Relaxed point defects in GaGeO3 (P-31m)

Each is one defect in a periodic cell, named by the atoms that it adds and removes. Nearby atoms may have rearranged, and its site needn't be the most stable one. Unless it was free, the lattice is the bulk crystal's, which may come from another functional.

One O vacancy (Ga16Ge16O47, charge +1, atomic moments summing to 0.7 μB), loosely relaxed in r2SCAN:
79
Lattice="-4.956 -8.5841 0 -9.912 0 0 0 0 -11.69" pbc="T T T"
Ga -4.976 -5.765 -11.605
Ga -9.932 -2.821 -11.608
O -10.812 -7.148 -10.637
O -5.957 -7.126 -10.618
O -13.201 -5.804 -10.6
O -8.304 -5.734 -10.622
O -10.726 -4.292 -10.606
O -5.77 -4.293 -10.604
O -8.247 -2.78 -10.599
O -3.348 -2.85 -10.622
O -0.998 -1.458 -10.624
O -5.855 -1.435 -10.638
O -3.284 -0.002 -10.638
Ge -7.455 -4.287 -9.96
Ge -2.497 -4.297 -9.962
Ge -4.99 0 -9.971
Ge -1.272 -0.002 -9.58
Ge -12.353 -4.286 -7.557
Ge -7.398 -4.299 -7.558
Ge -9.827 0 -7.564
Ge -4.92 0 -7.552
O -11.504 -5.749 -6.956
O -6.549 -2.836 -6.954
O -4.058 -1.449 -6.95
O -13.973 -7.114 -6.906
O -9.015 -7.135 -6.948
O -6.555 -5.758 -6.936
O -9.081 -4.288 -6.94
O -4.124 -4.294 -6.94
O -11.512 -2.826 -6.936
O -9.017 -1.47 -6.908
O -6.606 0.001 -6.946
O -6.537 -8.583 -6.769
Ga -9.871 -5.721 -5.867
Ga -4.915 -2.862 -5.867
Ga -7.383 -7.157 -5.801
Ga -12.353 -7.147 -5.841
Ga -4.918 -5.727 -5.832
Ga -9.875 -2.856 -5.832
Ga -7.397 -1.436 -5.841
Ga -2.427 -1.426 -5.802
O -10.72 -7.116 -4.761
O -8.25 -5.758 -4.755
O -10.668 -4.295 -4.756
O -5.711 -4.287 -4.755
O -3.294 -2.823 -4.754
O -5.763 -1.465 -4.763
O -5.752 -7.094 -4.67
O -13.189 -5.747 -4.744
O -8.234 -2.835 -4.741
O -10.707 -1.488 -4.672
O -8.177 0 -4.724
O -3.249 0 -4.709
Ge -12.354 -4.281 -4.153
Ge -7.398 -4.301 -4.152
Ge -9.867 0.001 -4.122
Ge -4.942 0.001 -4.148
Ge -7.437 -4.327 -1.779
Ge -2.483 -4.259 -1.779
Ge -4.978 -0.002 -1.76
Ge -0.011 -0.002 -1.701
O -11.485 -5.706 -1.193
O -6.53 -2.881 -1.191
O -1.73 -0.001 -1.181
O -9.12 -7.117 -1.114
O -6.557 -5.753 -1.141
O -4.129 -4.348 -1.071
O -9.085 -4.238 -1.071
O -11.514 -2.834 -1.143
O -4.163 -1.47 -1.114
O -6.687 -0.001 -1.102
O -14.027 -7.203 -0.924
O -9.068 -1.387 -0.93
Ga -12.315 -7.026 -0.166
Ga -7.359 -1.559 -0.165
Ga -7.462 -7.113 -0.134
Ga -2.506 -1.474 -0.136
Ga -9.901 -5.672 -0.014
Ga -4.945 -2.914 -0.013

One interstitial Ga atom (Ga17Ge16O48, charge +1), loosely relaxed in r2SCAN:
81
Lattice="-4.956 -8.5841 0 -9.912 0 0 0 0 -11.69" pbc="T T T"
O -13.213 -8.562 -10.656
O -10.759 -7.162 -10.654
O -13.196 -5.738 -10.655
O -5.795 -7.119 -10.606
O -8.284 -5.75 -10.606
O -10.701 -4.299 -10.607
O -5.746 -4.302 -10.605
O -8.27 -2.827 -10.603
O -3.333 -2.812 -10.598
O -10.765 -1.48 -10.601
O -5.804 -1.46 -10.607
O -3.247 -0.001 -10.601
Ge -7.433 -4.293 -9.976
Ge -2.471 -4.252 -9.991
Ge -4.923 -0.026 -9.992
Ge -0.038 -0.016 -9.992
Ga -12.389 -7.157 -8.762
Ge -7.433 -4.295 -7.568
Ge -2.483 -4.255 -7.553
Ge -4.916 -0.02 -7.552
Ge -0.031 -0.029 -7.553
O -11.566 -8.563 -6.89
O -14.017 -7.166 -6.889
O -9.072 -7.123 -6.936
O -6.58 -5.753 -6.941
O -11.581 -5.743 -6.89
O -9.12 -4.305 -6.939
O -4.165 -4.301 -6.937
O -11.534 -2.816 -6.944
O -6.597 -2.829 -6.94
O -9.061 -1.464 -6.938
O -4.099 -1.485 -6.946
O -1.707 -0.004 -6.945
Ga -7.43 -7.146 -5.843
Ga -9.9 -5.723 -5.823
Ga -4.962 -5.718 -5.823
Ga -9.902 -2.873 -5.842
Ga -4.965 -2.868 -5.842
Ga -7.436 -1.445 -5.824
Ga -2.476 -1.434 -5.83
Ga -12.389 -7.156 -5.687
O -5.798 -7.134 -4.752
O -10.71 -4.293 -4.751
O -3.326 -2.832 -4.756
O -10.752 -1.468 -4.758
O -5.791 -1.458 -4.753
O -3.264 0 -4.757
O -10.734 -7.115 -4.704
O -8.269 -5.755 -4.745
O -3.339 -5.743 -4.705
O -5.751 -4.29 -4.745
O -8.279 -2.839 -4.744
O -8.225 -0.027 -4.706
Ge -7.433 -4.295 -4.12
Ge -2.477 -4.275 -4.116
Ge -4.937 -0.013 -4.116
Ge -0.016 -0.012 -4.117
Ge -7.433 -4.294 -1.734
Ge -2.477 -4.274 -1.737
Ge -4.938 -0.011 -1.737
Ge -0.015 -0.012 -1.737
O -6.645 -8.582 -1.098
O -9.069 -7.132 -1.104
O -4.132 -7.114 -1.148
O -6.594 -5.754 -1.11
O -11.526 -5.743 -1.148
O -9.116 -4.289 -1.108
O -4.156 -4.29 -1.102
O -11.542 -2.832 -1.097
O -6.589 -2.839 -1.108
O -9.073 -1.459 -1.105
O -4.113 -1.468 -1.098
O -6.641 -0.024 -1.148
Ga -12.389 -7.155 -0.16
Ga -7.436 -7.144 -0.014
Ga -9.904 -5.717 -0.03
Ga -4.965 -5.721 -0.03
Ga -9.901 -2.866 -0.013
Ga -4.963 -2.87 -0.013
Ga -7.431 -1.442 -0.03
Ga -2.477 -1.431 -0.024

One interstitial Ga atom (Ga17Ge16O48, charge +3), loosely relaxed in r2SCAN:
81
Lattice="-4.956 -8.5841 0 -9.912 0 0 0 0 -11.69" pbc="T T T"
Ga -12.376 -7.166 -11.68
Ga -9.886 -5.672 -11.663
Ga -7.379 -1.482 -11.651
Ga -5.003 -5.754 -11.647
O -3.31 -2.803 -10.657
O -0.867 -1.494 -10.66
O -3.224 -0.034 -10.66
O -5.831 -7.136 -10.58
O -8.288 -5.764 -10.591
O -10.672 -4.273 -10.587
O -5.729 -4.322 -10.585
O -8.258 -2.826 -10.589
O -5.77 -1.511 -10.583
O -13.173 -8.451 -10.239
O -10.878 -7.218 -10.232
O -13.092 -5.84 -10.241
Ge -7.426 -4.304 -9.972
Ge -2.426 -4.167 -9.955
Ge -4.844 -0.121 -9.956
Ge -0.13 -0.049 -9.953
Ga -12.374 -7.173 -8.773
Ge -7.426 -4.304 -7.575
Ge -2.507 -4.167 -7.596
Ge -0.091 -0.121 -7.595
Ge -4.805 -0.049 -7.594
O -11.587 -8.445 -7.313
O -13.885 -7.216 -7.31
O -11.665 -5.839 -7.307
O -9.02 -7.137 -6.964
O -6.563 -5.765 -6.96
O -9.121 -4.324 -6.957
O -4.174 -4.271 -6.964
O -6.594 -2.829 -6.954
O -9.078 -1.511 -6.961
O -1.628 -2.804 -6.889
O -4.069 -1.496 -6.889
O -1.712 -0.034 -6.89
Ga -12.383 -7.169 -5.867
Ga -9.848 -5.756 -5.896
Ga -4.962 -5.676 -5.896
Ga -7.473 -1.492 -5.882
Ga -7.401 -7.158 -5.829
Ga -9.91 -2.903 -5.827
Ga -4.968 -2.858 -5.825
Ga -2.47 -1.444 -5.73
O -5.689 -7.151 -4.871
O -10.759 -7.138 -4.875
O -13.222 -5.776 -4.875
O -10.764 -4.388 -4.872
O -5.829 -1.377 -4.867
O -8.212 -0.007 -4.873
O -8.254 -5.776 -4.753
O -5.742 -4.289 -4.753
O -8.224 -8.569 -4.704
O -8.288 -2.858 -4.746
O -3.335 -2.865 -4.703
O -10.72 -1.483 -4.704
Ge -9.925 -8.563 -4.137
Ge -12.402 -4.343 -4.138
Ge -7.426 -4.309 -4.128
Ge -9.866 -0.01 -4.14
Ge -14.834 -8.561 -1.716
Ge -12.363 -4.342 -1.72
Ge -7.42 -4.305 -1.726
Ge -4.985 -0.011 -1.718
O -6.625 -8.568 -1.153
O -11.515 -2.865 -1.156
O -4.129 -1.484 -1.154
O -6.594 -5.774 -1.103
O -9.108 -4.285 -1.108
O -6.565 -2.854 -1.103
O -9.161 -7.152 -0.988
O -14.003 -7.135 -0.981
O -11.539 -5.776 -0.988
O -4.089 -4.386 -0.985
O -9.018 -1.378 -0.99
O -6.636 -0.005 -0.984
Ga -2.466 -1.445 -0.13
Ga -7.448 -7.157 -0.03
Ga -9.881 -2.856 -0.032
Ga -4.941 -2.901 -0.029

One interstitial Ga atom (Ga17Ge16O48, charge +2, atomic moments summing to 0.9 μB), loosely relaxed in r2SCAN:
81
Lattice="-4.956 -8.5841 0 -9.912 0 0 0 0 -11.69" pbc="T T T"
Ga -9.906 -5.706 -11.666
Ga -4.974 -5.73 -11.666
Ga -7.419 -1.446 -11.666
O -5.811 -7.128 -10.592
O -8.284 -5.756 -10.589
O -10.7 -4.282 -10.593
O -5.741 -4.301 -10.588
O -8.274 -2.824 -10.586
O -3.33 -2.796 -10.622
O -5.788 -1.471 -10.593
O -0.868 -1.488 -10.624
O -3.233 -0.012 -10.624
O -13.184 -8.521 -10.474
O -10.809 -7.16 -10.474
O -13.174 -5.784 -10.474
Ge -7.433 -4.294 -9.966
Ge -2.463 -4.201 -9.974
Ge -4.882 -0.061 -9.974
Ge -0.087 -0.035 -9.973
Ga -12.389 -7.156 -8.763
Ge -7.433 -4.295 -7.577
Ge -2.492 -4.201 -7.572
Ge -0.072 -0.063 -7.572
Ge -4.866 -0.037 -7.572
O -11.595 -8.52 -7.073
O -13.967 -7.162 -7.072
O -11.604 -5.787 -7.072
O -9.056 -7.131 -6.95
O -6.579 -5.757 -6.957
O -9.125 -4.303 -6.955
O -4.166 -4.282 -6.95
O -6.594 -2.825 -6.956
O -9.077 -1.473 -6.952
O -1.624 -2.799 -6.921
O -4.085 -1.491 -6.923
O -1.72 -0.011 -6.921
Ga -9.892 -5.731 -5.877
Ga -4.959 -5.706 -5.877
Ga -7.448 -1.447 -5.877
Ga -12.389 -7.156 -5.754
Ga -7.425 -7.141 -5.833
Ga -9.902 -2.879 -5.834
Ga -4.972 -2.865 -5.833
Ga -2.477 -1.434 -5.782
O -10.745 -7.118 -4.781
O -5.745 -7.144 -4.819
O -8.274 -5.752 -4.757
O -3.331 -5.75 -4.781
O -10.747 -4.332 -4.821
O -5.752 -4.294 -4.757
O -8.276 -2.837 -4.756
O -5.808 -1.406 -4.821
O -8.224 -0.015 -4.782
O -8.22 -8.57 -4.729
O -3.338 -2.838 -4.728
O -10.741 -1.475 -4.729
Ge -9.908 -8.575 -4.126
Ge -7.434 -4.295 -4.124
Ge -2.488 -4.297 -4.127
Ge -9.903 -0.01 -4.126
Ge -4.956 -8.575 -1.727
Ge -12.377 -4.298 -1.727
Ge -7.433 -4.294 -1.728
Ge -4.964 -0.01 -1.727
O -6.644 -8.569 -1.126
O -4.121 -7.118 -1.071
O -11.534 -5.751 -1.072
O -6.591 -5.752 -1.097
O -9.115 -4.294 -1.096
O -11.529 -2.839 -1.125
O -6.592 -2.838 -1.096
O -4.124 -1.475 -1.126
O -6.643 -0.014 -1.072
O -9.121 -7.145 -1.035
O -4.12 -4.33 -1.035
O -9.056 -1.409 -1.036
Ga -12.389 -7.156 -0.095
Ga -2.477 -1.433 -0.074
Ga -7.44 -7.142 -0.022
Ga -9.895 -2.864 -0.021
Ga -4.963 -2.876 -0.021

One interstitial Ge atom (Ga16Ge17O48, charge +2), loosely relaxed in r2SCAN:
81
Lattice="-4.956 -8.5841 0 -9.912 0 0 0 0 -11.69" pbc="T T T"
O -8.207 -8.558 -10.616
O -10.764 -7.099 -10.618
O -5.833 -7.082 -10.612
O -13.225 -5.756 -10.609
O -8.295 -5.763 -10.615
O -10.705 -4.251 -10.607
O -5.753 -4.277 -10.621
O -8.171 -2.77 -10.558
O -3.355 -2.818 -10.607
O -5.904 -1.362 -10.562
O -0.855 -1.442 -10.619
O -8.255 -0.102 -10.556
Ge -9.848 -8.485 -9.95
Ge -7.41 -4.378 -9.952
Ge -2.488 -4.276 -9.972
Ge -5.072 -8.539 -9.949
Ge -7.444 -1.41 -9.237
Ge -2.488 -4.277 -7.564
Ge -9.883 -8.545 -7.538
Ge -5.006 -8.543 -7.535
Ge -7.446 -4.321 -7.536
O -11.59 -8.572 -6.961
O -4.122 -7.102 -6.957
O -11.558 -5.741 -6.951
O -9.136 -4.276 -6.96
O -4.176 -4.273 -6.952
O -6.616 -2.828 -6.962
O -1.643 -2.815 -6.953
O -9.083 -1.427 -6.965
O -4.121 -1.449 -6.962
O -6.684 -8.564 -6.945
O -9.062 -7.082 -6.944
O -6.588 -5.765 -6.946
Ga -12.403 -7.128 -5.853
Ga -9.931 -2.85 -5.857
Ga -4.958 -2.848 -5.857
Ga -2.49 -1.425 -5.85
Ga -7.445 -7.136 -5.824
Ga -9.933 -5.7 -5.846
Ga -4.957 -5.699 -5.846
Ga -7.444 -1.415 -5.808
O -13.188 -8.564 -4.76
O -8.234 -8.574 -4.759
O -10.769 -7.113 -4.765
O -5.807 -7.099 -4.754
O -8.295 -5.735 -4.757
O -3.334 -5.738 -4.754
O -10.712 -4.274 -4.757
O -5.764 -4.269 -4.768
O -8.297 -2.81 -4.759
O -3.335 -2.811 -4.756
O -5.808 -1.45 -4.761
O -0.848 -1.441 -4.77
Ge -9.919 -8.57 -4.162
Ge -4.968 -8.564 -4.163
Ge -7.448 -4.275 -4.164
Ge -2.489 -4.274 -4.154
Ge -5.002 -8.553 -1.773
Ge -9.888 -8.542 -1.774
Ge -7.437 -4.314 -1.772
Ge -2.487 -4.273 -1.762
O -11.597 -8.518 -1.16
O -6.561 -2.846 -1.161
O -9.122 -1.461 -1.158
O -6.667 -8.577 -1.117
O -9.081 -7.085 -1.118
O -11.539 -5.718 -1.119
O -6.581 -5.744 -1.118
O -4.165 -4.297 -1.116
O -1.666 -2.809 -1.115
O -14.028 -7.169 -1.042
O -9.078 -4.237 -1.04
O -4.177 -1.418 -1.043
Ga -7.441 -1.413 -0.369
Ga -7.445 -7.134 -0.062
Ga -12.37 -7.104 -0.034
Ga -9.925 -5.681 -0.023
Ga -4.944 -5.715 -0.024
Ga -4.95 -2.884 -0.034
Ga -9.962 -2.836 -0.028
Ga -2.504 -1.427 -0.023

One interstitial Ge atom (Ga16Ge17O48, charge +4), loosely relaxed in r2SCAN:
81
Lattice="-4.956 -8.5841 0 -9.912 0 0 0 0 -11.69" pbc="T T T"
Ga -7.439 -1.435 -11.653
O -8.214 -8.559 -10.689
O -5.849 -7.118 -10.689
O -8.271 -5.792 -10.686
O -10.745 -7.062 -10.59
O -13.218 -5.772 -10.615
O -10.712 -4.264 -10.61
O -5.716 -4.34 -10.599
O -3.362 -2.848 -10.616
O -0.917 -1.474 -10.588
O -8.087 -2.747 -10.137
O -5.995 -1.325 -10.119
O -8.266 -0.224 -10.12
Ge -2.49 -4.294 -9.972
Ge -5.154 -8.563 -9.94
Ge -9.812 -8.434 -9.942
Ge -7.368 -4.464 -9.942
Ge -7.449 -1.427 -8.783
Ge -9.736 -8.567 -7.617
Ge -5.08 -8.422 -7.617
Ge -7.529 -4.463 -7.624
Ge -2.493 -4.29 -7.578
O -6.822 -2.74 -7.445
O -8.903 -1.316 -7.44
O -6.627 -0.226 -7.442
O -4.147 -7.056 -6.958
O -9.179 -4.338 -6.963
O -4.061 -1.474 -6.959
O -6.679 -8.55 -6.87
O -9.05 -7.118 -6.869
O -11.589 -5.769 -6.936
O -6.62 -5.783 -6.869
O -4.18 -4.256 -6.933
O -11.531 -2.844 -6.935
Ga -7.451 -1.427 -5.918
Ga -12.487 -7.057 -5.834
Ga -9.95 -5.761 -5.829
Ga -4.995 -5.677 -5.823
Ga -9.962 -2.974 -5.839
Ga -4.847 -2.835 -5.831
Ga -2.443 -1.428 -5.828
Ga -7.449 -7.15 -5.7
O -10.824 -7.231 -4.876
O -5.833 -4.188 -4.876
O -8.277 -2.818 -4.917
O -5.83 -1.45 -4.918
O -10.645 -1.446 -4.88
O -8.238 -0.014 -4.916
O -5.781 -7.111 -4.69
O -8.317 -5.725 -4.693
O -3.38 -5.722 -4.714
O -10.715 -4.342 -4.719
O -3.287 -2.8 -4.713
O -3.295 -0.032 -4.694
Ge -2.488 -4.288 -4.107
Ge -7.471 -4.246 -4.147
Ge -9.879 0 -4.146
Ge -4.998 -0.037 -4.146
Ge -7.425 -4.252 -1.722
Ge -2.48 -4.291 -1.75
Ge -9.894 -0.042 -1.719
Ge -5.011 -0.007 -1.719
O -9.112 -7.117 -1.174
O -6.575 -5.729 -1.176
O -1.685 -0.038 -1.173
O -11.508 -5.729 -1.143
O -4.169 -4.349 -1.147
O -1.681 -2.808 -1.136
O -13.981 -7.239 -0.985
O -9.057 -4.192 -0.979
O -6.61 -2.826 -0.958
O -4.242 -1.456 -0.991
O -9.062 -1.456 -0.95
O -6.651 -0.016 -0.948
Ga -7.444 -7.157 -0.17
Ga -12.318 -7.064 -0.022
Ga -4.941 -5.766 -0.041
Ga -9.898 -5.684 -0.035
Ga -4.925 -2.981 -0.033
Ga -10.03 -2.838 -0.007
Ga -2.533 -1.435 -0.038

One interstitial Ge atom (Ga16Ge17O48, charge -2), loosely relaxed in r2SCAN:
81
Lattice="-4.956 -8.5841 0 -9.912 0 0 0 0 -11.69" pbc="T T T"
Ga -2.436 -1.691 -11.661
O -13.237 -5.944 -10.963
O -8.241 -0.217 -10.801
O -10.777 -7.432 -10.716
O -5.755 -7.31 -10.694
O -10.625 -4.486 -10.684
O -5.744 -4.543 -10.677
O -3.241 -3.189 -10.68
O -8.237 -3.018 -10.679
O -5.783 -1.738 -10.745
O -3.197 -0.244 -10.659
O -8.235 -5.949 -10.587
O -10.672 -1.651 -10.604
Ge -7.402 -4.458 -10.003
Ge -9.855 -0.152 -10.006
Ge -12.279 -4.725 -9.931
Ge -4.874 -0.383 -9.942
Ge -11.916 -6.976 -8.853
Ge -4.893 -8.385 -7.586
Ge -10.115 -8.158 -7.611
Ge -7.466 -4.116 -7.565
Ge -2.559 -3.998 -7.596
O -6.605 -8.335 -6.963
O -6.599 -5.544 -6.906
O -9.156 -4.076 -6.943
O -4.231 -4.061 -6.868
O -6.677 -2.637 -6.923
O -1.663 -2.571 -6.915
O -9.063 -1.253 -6.874
O -4.235 -1.115 -6.892
O -9.06 -6.87 -6.849
O -4.156 -6.93 -6.811
O -11.666 -5.5 -6.779
O -11.609 -8.399 -6.551
Ga -5.003 -2.602 -5.865
Ga -2.548 -1.181 -5.92
Ga -7.447 -6.949 -5.833
Ga -9.958 -5.517 -5.81
Ga -4.993 -5.494 -5.784
Ga -9.965 -2.652 -5.847
Ga -7.486 -1.255 -5.697
Ga -12.445 -6.95 -5.626
O -8.314 -5.548 -4.752
O -0.928 -1.264 -4.791
O -8.225 -8.381 -4.718
O -5.861 -6.91 -4.663
O -10.725 -4.07 -4.727
O -5.796 -4.062 -4.732
O -8.345 -2.653 -4.67
O -3.349 -2.614 -4.743
O -13.261 -8.397 -4.591
O -10.756 -6.896 -4.57
O -3.403 -5.541 -4.642
O -5.836 -1.346 -4.61
Ge -9.916 -8.429 -4.118
Ge -5.07 -8.422 -4.101
Ge -7.467 -4.12 -4.108
Ge -2.506 -4.062 -4.118
Ge -7.428 -4.484 -1.775
Ge -12.362 -4.441 -1.765
Ge -9.948 -0.241 -1.789
Ge -4.88 -0.197 -1.766
O -14.029 -7.344 -1.281
O -11.481 -5.933 -1.266
O -4.189 -4.473 -1.291
O -6.61 -5.982 -1.205
O -6.544 -3.06 -1.157
O -9.053 -1.699 -1.232
O -4.062 -1.67 -1.156
O -6.612 -0.233 -1.249
O -9.037 -7.321 -1.079
O -9.089 -4.513 -1.13
O -11.493 -3.003 -1.134
O -1.681 -0.238 -1.103
Ga -12.384 -7.37 -0.254
Ga -4.96 -5.934 -0.186
Ga -4.887 -3.115 -0.056
Ga -7.394 -1.649 -0.126
Ga -7.413 -7.376 -0.009
Ga -9.892 -5.937 -0.016
Ga -9.873 -3.059 -0.047

One interstitial Ge atom (Ga16Ge17O48, charge -4), loosely relaxed in r2SCAN:
81
Lattice="-4.956 -8.5841 0 -9.912 0 0 0 0 -11.69" pbc="T T T"
Ga -9.929 -2.818 -11.652
Ga -7.472 -7.219 -11.632
Ga -4.888 -2.893 -11.64
Ga -2.476 -1.447 -11.437
O -13.196 -8.571 -11.19
O -10.759 -7.172 -11.182
O -13.198 -5.791 -11.15
O -5.774 -7.097 -10.69
O -8.302 -5.745 -10.654
O -10.659 -4.348 -10.71
O -5.745 -4.347 -10.651
O -8.239 -2.835 -10.669
O -5.853 -1.495 -10.706
O -8.394 -8.564 -10.561
O -3.266 -3.016 -10.564
O -10.633 -1.363 -10.559
Ge -10.263 -8.483 -9.969
Ge -14.588 -8.39 -9.967
Ge -12.31 -4.667 -9.965
Ge -7.43 -4.304 -10.016
Ge -12.39 -7.187 -8.996
Ge -7.44 -4.279 -7.548
Ge -2.496 -4.112 -7.546
Ge -0.158 -0.074 -7.542
Ge -4.801 -0.05 -7.54
O -6.606 -5.735 -6.887
O -9.119 -4.269 -6.893
O -6.592 -2.825 -6.897
O -11.505 -8.556 -6.823
O -4.16 -7.196 -6.821
O -9.078 -7.079 -6.822
O -11.607 -5.655 -6.815
O -4.184 -4.29 -6.824
O -9.053 -1.449 -6.837
O -6.742 -8.564 -6.721
O -1.601 -2.745 -6.733
O -4.081 -1.514 -6.726
Ga -12.395 -7.138 -5.767
Ga -9.954 -5.701 -5.798
Ga -4.947 -5.74 -5.804
Ga -4.968 -2.877 -5.75
Ga -9.885 -2.834 -5.757
Ga -7.419 -1.387 -5.81
Ga -7.465 -7.114 -5.739
Ga -2.485 -1.416 -5.645
O -13.174 -8.567 -4.654
O -3.329 -5.752 -4.651
O -8.308 -5.719 -4.686
O -10.671 -4.279 -4.652
O -5.755 -4.303 -4.692
O -8.255 -2.809 -4.693
O -5.831 -1.476 -4.655
O -8.224 -8.544 -4.607
O -10.77 -7.105 -4.646
O -5.816 -7.072 -4.646
O -3.354 -2.822 -4.606
O -10.738 -1.467 -4.619
Ge -4.964 -8.555 -4.067
Ge -12.378 -4.285 -4.069
Ge -7.437 -4.278 -4.092
Ge -4.975 -0.003 -4.06
Ge -7.427 -4.309 -1.755
Ge -2.508 -4.185 -1.738
Ge -0.081 -0.098 -1.732
Ge -4.834 -0.041 -1.732
O -4.209 -7.096 -1.466
O -11.47 -5.698 -1.463
O -6.622 -0.117 -1.471
O -8.934 -7.109 -1.275
O -4.241 -4.224 -1.261
O -9.104 -1.599 -1.286
O -6.644 -5.793 -1.155
O -9.11 -4.245 -1.17
O -6.529 -2.888 -1.162
O -1.659 -2.785 -1.042
O -4.05 -1.483 -1.039
O -1.716 -0.065 -1.028
Ga -12.386 -7.169 -0.573
Ga -4.994 -5.751 -0.203
Ga -9.89 -5.696 -0.219
Ga -7.402 -1.481 -0.226

One interstitial Ge atom (Ga16Ge17O48, charge +3, atomic moments summing to 0.9 μB), loosely relaxed in r2SCAN:
81
Lattice="-4.956 -8.5841 0 -9.912 0 0 0 0 -11.69" pbc="T T T"
Ga -12.366 -7.12 -11.666
Ga -9.963 -2.852 -11.661
Ga -4.955 -2.909 -11.667
O -8.192 -8.571 -10.637
O -10.752 -7.104 -10.586
O -5.847 -7.093 -10.635
O -13.238 -5.769 -10.589
O -8.296 -5.801 -10.637
O -10.706 -4.282 -10.588
O -5.749 -4.315 -10.589
O -3.35 -2.831 -10.588
O -0.877 -1.459 -10.586
O -8.197 -2.785 -10.382
O -5.905 -1.401 -10.369
O -8.242 -0.109 -10.37
Ge -9.822 -8.491 -9.961
Ge -5.099 -8.545 -9.959
Ge -7.416 -4.424 -9.967
Ge -2.489 -4.293 -9.976
Ge -7.442 -1.424 -8.771
Ge -9.79 -8.543 -7.599
Ge -5.069 -8.488 -7.593
Ge -7.477 -4.423 -7.593
Ge -2.491 -4.29 -7.579
O -6.702 -2.778 -7.185
O -8.991 -1.399 -7.179
O -6.65 -0.112 -7.193
O -4.141 -7.101 -6.966
O -11.567 -5.767 -6.967
O -9.143 -4.311 -6.968
O -4.186 -4.275 -6.965
O -11.544 -2.828 -6.964
O -4.1 -1.457 -6.967
O -6.7 -8.565 -6.918
O -9.046 -7.093 -6.919
O -6.595 -5.798 -6.92
Ga -12.438 -7.116 -5.889
Ga -9.936 -2.903 -5.89
Ga -4.921 -2.847 -5.887
Ga -7.447 -7.151 -5.755
Ga -9.945 -5.728 -5.842
Ga -4.966 -5.697 -5.839
Ga -7.448 -1.428 -5.787
Ga -2.474 -1.443 -5.837
O -10.791 -7.209 -4.87
O -5.827 -4.228 -4.868
O -10.683 -1.432 -4.867
O -13.189 -8.571 -4.829
O -3.341 -5.739 -4.76
O -10.719 -4.301 -4.762
O -8.3 -2.829 -4.829
O -3.322 -2.827 -4.757
O -5.806 -1.465 -4.832
O -5.791 -7.105 -4.723
O -8.315 -5.74 -4.725
O -3.281 -0.023 -4.724
Ge -14.858 -8.573 -4.142
Ge -7.467 -4.274 -4.142
Ge -2.488 -4.29 -4.125
Ge -4.974 -0.021 -4.142
Ge -9.946 -8.578 -1.722
Ge -7.426 -4.279 -1.722
Ge -2.486 -4.292 -1.737
Ge -9.918 -0.025 -1.724
O -9.1 -7.112 -1.141
O -11.549 -5.745 -1.106
O -6.578 -5.745 -1.142
O -4.168 -4.304 -1.104
O -1.654 -2.832 -1.101
O -1.698 -0.027 -1.14
O -11.615 -8.577 -1.035
O -14.016 -7.212 -0.996
O -9.067 -4.234 -1
O -6.59 -2.833 -1.04
O -9.084 -1.471 -1.037
O -4.208 -1.438 -0.999
Ga -7.445 -7.156 -0.108
Ga -7.445 -1.434 -0.076
Ga -9.926 -5.704 -0.027
Ga -4.947 -5.73 -0.027
Ga -2.504 -1.447 -0.025

One interstitial Ge atom (Ga16Ge17O48, charge -1, atomic moments summing to 0.6 μB), relaxed in r2SCAN:
81
Lattice="-4.956 -8.5841 0 -9.912 0 0 0 0 -11.69" pbc="T T T"
O -13.235 -5.866 -10.864
O -10.695 -7.352 -10.701
O -5.751 -7.242 -10.673
O -5.729 -4.456 -10.655
O -10.622 -4.402 -10.704
O -3.225 -3.076 -10.679
O -8.228 -2.947 -10.655
O -5.752 -1.652 -10.68
O -3.168 -0.167 -10.654
O -8.192 -0.12 -10.689
O -8.23 -5.878 -10.615
O -10.67 -1.577 -10.609
Ge -12.28 -4.583 -9.955
Ge -7.398 -4.401 -10
Ge -4.83 -0.276 -9.965
Ge -9.857 -0.092 -10.004
Ge -11.557 -6.688 -8.795
Ge -4.981 -8.479 -7.564
Ge -10.084 -8.322 -7.609
Ge -7.487 -4.192 -7.568
Ge -2.609 -4.039 -7.599
O -6.671 -8.435 -6.952
O -9.092 -6.981 -6.861
O -4.168 -7.02 -6.889
O -11.68 -5.566 -6.855
O -6.634 -5.635 -6.918
O -9.178 -4.17 -6.945
O -4.269 -4.139 -6.897
O -6.692 -2.721 -6.92
O -1.695 -2.645 -6.918
O -9.114 -1.343 -6.892
O -4.244 -1.234 -6.888
O -11.665 -8.51 -6.693
Ga -2.571 -1.274 -5.87
Ga -7.477 -7.03 -5.823
Ga -9.968 -5.601 -5.818
Ga -5.013 -5.59 -5.824
Ga -9.987 -2.74 -5.847
Ga -5.032 -2.7 -5.844
Ga -12.47 -7.054 -5.706
Ga -7.511 -1.343 -5.737
O -10.757 -4.167 -4.753
O -0.936 -1.347 -4.768
O -13.27 -8.481 -4.651
O -8.257 -8.46 -4.711
O -10.798 -6.994 -4.657
O -5.862 -6.999 -4.708
O -8.334 -5.631 -4.739
O -3.405 -5.632 -4.706
O -5.808 -4.16 -4.746
O -8.364 -2.736 -4.694
O -3.376 -2.709 -4.744
O -5.865 -1.398 -4.64
Ge -9.951 -8.494 -4.118
Ge -5.064 -8.494 -4.111
Ge -7.48 -4.192 -4.117
Ge -2.532 -4.164 -4.128
Ge -12.357 -4.388 -1.761
Ge -7.398 -4.403 -1.764
Ge -9.915 -0.152 -1.769
Ge -4.896 -0.127 -1.75
O -14.007 -7.266 -1.222
O -11.485 -5.872 -1.215
O -6.583 -5.897 -1.183
O -4.168 -4.404 -1.244
O -11.484 -2.938 -1.158
O -9.025 -1.595 -1.173
O -6.605 -0.148 -1.177
O -9.02 -7.249 -1.111
O -9.072 -4.421 -1.142
O -6.536 -2.969 -1.134
O -4.062 -1.589 -1.136
O -1.662 -0.155 -1.113
Ga -12.373 -7.29 -0.171
Ga -4.947 -5.854 -0.139
Ga -9.864 -5.848 -0.056
Ga -9.857 -2.978 -0.053
Ga -7.378 -1.566 -0.062
Ga -7.396 -7.296 -0.026
Ga -4.884 -3.03 -0.043
Ga -2.418 -1.606 -0.007
